Relaxed structures: TiRuCoAl

Films of TiRuCoAl with (110) faces were cut to different thicknesses. Each has the bulk's composition, and bare surfaces. The in-plane lattice was held at the bulk's, and all atoms relaxed.

TiRuCoAl (F-43m), relaxed in PBEsol:
{"group": "F-43m", "cell": {"a": 5.893}, "sites": [["Al", "4b", 0, 0, 0.5], ["Co", "4c", 0.25, 0.25, 0.25], ["Ru", "4d", 0.25, 0.25, 0.75], ["Ti", "4a", 0, 0, 0]]}

TiRuCoAl (F-43m), relaxed in r2SCAN+rVV10:
{"group": "F-43m", "cell": {"a": 5.903}, "sites": [["Al", "4b", 0, 0, 0.5], ["Co", "4c", 0.25, 0.25, 0.25], ["Ru", "4d", 0.25, 0.25, 0.75], ["Ti", "4a", 0, 0, 0]]}

The (110) surface of TiRuCoAl (F-43m), 4.2 Å film, relaxed in r2SCAN:
8
Lattice="5.9165 0 0 0 4.1836 0 0 0 15.0836" pbc="T T F"
Ru 1.4 0 6.548
Ti 3.003 2.092 6.55
Al 5.865 2.092 6.451
Co 4.524 0 6.678
Co 1.566 2.092 8.406
Ti 0.045 0 8.534
Ru 4.358 2.092 8.536
Al 2.906 0 8.632

The (110) surface of TiRuCoAl (F-43m), 4.2 Å film, relaxed in PBEsol:
8
Lattice="5.8931 0 0 0 4.1671 0 0 0 15.0836" pbc="T T F"
Al 5.842 2.084 6.436
Ru 1.395 0 6.554
Ti 2.989 2.084 6.556
Co 4.506 0 6.683
Co 1.56 2.084 8.401
Ti 0.043 0 8.528
Ru 4.342 2.084 8.53
Al 2.896 0 8.647

The (110) surface of TiRuCoAl (F-43m), 4.2 Å film, relaxed in r2SCAN+rVV10:
8
Lattice="5.9028 0 0 0 4.1739 0 0 0 15.0836" pbc="T T F"
Al 5.851 2.087 6.445
Ru 1.399 0 6.548
Ti 2.996 2.087 6.547
Co 4.511 0 6.679
Co 1.56 2.087 8.405
Ti 0.044 0 8.536
Ru 4.351 2.087 8.535
Al 2.899 0 8.639

The (110) surface of TiRuCoAl (F-43m), 6.3 Å film, relaxed in r2SCAN:
12
Lattice="5.9165 0 0 0 4.1836 0 0 0 17.1672" pbc="T T F"
Al 5.889 2.092 6.403
Ti 2.974 2.092 6.532
Ru 1.435 0 6.557
Co 4.493 0 6.648
Ti 0.011 0 8.584
Al 2.937 0 8.584
Co 1.501 2.092 8.584
Ru 4.427 2.092 8.584
Co 4.493 0 10.519
Ru 1.435 0 10.61
Ti 2.974 2.092 10.635
Al 5.889 2.092 10.765

The (110) surface of TiRuCoAl (F-43m), 6.3 Å film, relaxed in PBEsol:
12
Lattice="5.8931 0 0 0 4.1671 0 0 0 17.1672" pbc="T T F"
Al 5.864 2.084 6.39
Ti 2.955 2.084 6.547
Ru 1.429 0 6.566
Co 4.477 0 6.66
Ti 0.015 0 8.584
Al 2.926 0 8.584
Co 1.499 2.084 8.584
Ru 4.414 2.084 8.584
Co 4.477 0 10.507
Ru 1.429 0 10.602
Ti 2.955 2.084 10.62
Al 5.864 2.084 10.777

The (110) surface of TiRuCoAl (F-43m), 6.3 Å film, relaxed in r2SCAN+rVV10:
12
Lattice="5.9028 0 0 0 4.1739 0 0 0 17.1672" pbc="T T F"
Al 5.875 2.087 6.4
Ti 2.967 2.087 6.531
Ru 1.432 0 6.559
Co 4.481 0 6.65
Ti 0.011 0 8.584
Al 2.931 0 8.584
Co 1.497 2.087 8.584
Ru 4.418 2.087 8.584
Co 4.481 0 10.517
Ru 1.432 0 10.608
Ti 2.967 2.087 10.636
Al 5.875 2.087 10.767

The (110) surface of TiRuCoAl (F-43m), 8.3 Å film, relaxed in r2SCAN:
16
Lattice="5.9165 0 0 0 4.1836 0 0 0 19.2508" pbc="T T F"
Al 5.883 2.092 6.405
Ti 2.976 2.092 6.513
Ru 1.436 0 6.553
Co 4.492 0 6.647
Ti 0.007 0 8.561
Al 2.948 0 8.576
Co 1.492 2.092 8.555
Ru 4.432 2.092 8.572
Ru 1.474 0 10.679
Co 4.45 0 10.696
Ti 2.965 2.092 10.69
Al 5.906 2.092 10.675
Co 1.533 2.092 12.604
Ti 0.018 0 12.737
Ru 4.394 2.092 12.698
Al 2.925 0 12.846

The (110) surface of TiRuCoAl (F-43m), 8.3 Å film, relaxed in PBEsol:
16
Lattice="5.8931 0 0 0 4.1671 0 0 0 19.2508" pbc="T T F"
Al 5.859 2.084 6.398
Ti 2.957 2.084 6.526
Ru 1.426 0 6.569
Co 4.48 0 6.664
Ti 0.008 0 8.569
Al 2.937 0 8.585
Co 1.491 2.084 8.556
Ru 4.415 2.084 8.572
Ru 1.468 0 10.679
Co 4.437 0 10.695
Ti 2.955 2.084 10.682
Al 5.883 2.084 10.666
Co 1.533 2.084 12.587
Ti 0.011 0 12.724
Ru 4.373 2.084 12.682
Al 2.912 0 12.852

The (110) surface of TiRuCoAl (F-43m), 8.3 Å film, relaxed in r2SCAN+rVV10:
16
Lattice="5.9028 0 0 0 4.1739 0 0 0 19.2508" pbc="T T F"
Al 5.868 2.087 6.404
Ti 2.97 2.087 6.514
Ru 1.433 0 6.557
Co 4.48 0 6.651
Ti 0.008 0 8.565
Al 2.941 0 8.579
Co 1.489 2.087 8.557
Ru 4.422 2.087 8.574
Ru 1.471 0 10.677
Co 4.44 0 10.694
Ti 2.959 2.087 10.686
Al 5.893 2.087 10.672
Co 1.529 2.087 12.6
Ti 0.018 0 12.737
Ru 4.384 2.087 12.693
Al 2.917 0 12.847

The (110) surface of TiRuCoAl (F-43m), 10.4 Å film, relaxed in r2SCAN:
20
Lattice="5.9165 0 0 0 4.1836 0 0 0 21.3344" pbc="T T F"
Al 5.885 2.092 6.398
Ru 1.436 0 6.55
Ti 2.978 2.092 6.509
Co 4.491 0 6.639
Ti 0.003 0 8.554
Al 2.949 0 8.573
Co 1.49 2.092 8.564
Ru 4.432 2.092 8.57
Ru 1.48 0 10.667
Co 4.437 0 10.667
Al 0 2.092 10.667
Ti 2.967 2.092 10.667
Ti 0.003 0 12.78
Al 2.949 0 12.761
Co 1.49 2.092 12.771
Ru 4.432 2.092 12.764
Co 4.491 0 14.695
Ru 1.436 0 14.785
Ti 2.978 2.092 14.825
Al 5.885 2.092 14.936

The (110) surface of TiRuCoAl (F-43m), 10.4 Å film, relaxed in PBEsol:
20
Lattice="5.8931 0 0 0 4.1671 0 0 0 21.3344" pbc="T T F"
Al 5.861 2.084 6.399
Ti 2.959 2.084 6.532
Ru 1.428 0 6.566
Co 4.478 0 6.658
Ti 0.005 0 8.561
Al 2.937 0 8.586
Co 1.487 2.084 8.572
Ru 4.415 2.084 8.576
Ru 1.473 0 10.667
Co 4.421 0 10.667
Ti 2.954 2.084 10.667
Al 5.892 2.084 10.667
Al 2.937 0 12.749
Ti 0.005 0 12.773
Co 1.487 2.084 12.763
Ru 4.415 2.084 12.758
Co 4.478 0 14.676
Ru 1.428 0 14.769
Ti 2.959 2.084 14.803
Al 5.861 2.084 14.936

The (110) surface of TiRuCoAl (F-43m), 10.4 Å film, relaxed in r2SCAN+rVV10:
20
Lattice="5.9028 0 0 0 4.1739 0 0 0 21.3344" pbc="T T F"
Al 5.87 2.087 6.4
Ti 2.971 2.087 6.512
Ru 1.433 0 6.556
Co 4.479 0 6.645
Ti 0.003 0 8.56
Al 2.942 0 8.578
Co 1.486 2.087 8.568
Ru 4.422 2.087 8.575
Ru 1.477 0 10.667
Co 4.427 0 10.667
Al 0 2.087 10.667
Ti 2.96 2.087 10.667
Ti 0.003 0 12.775
Al 2.942 0 12.756
Co 1.486 2.087 12.766
Ru 4.422 2.087 12.76
Co 4.479 0 14.689
Ru 1.433 0 14.778
Ti 2.971 2.087 14.822
Al 5.87 2.087 14.934
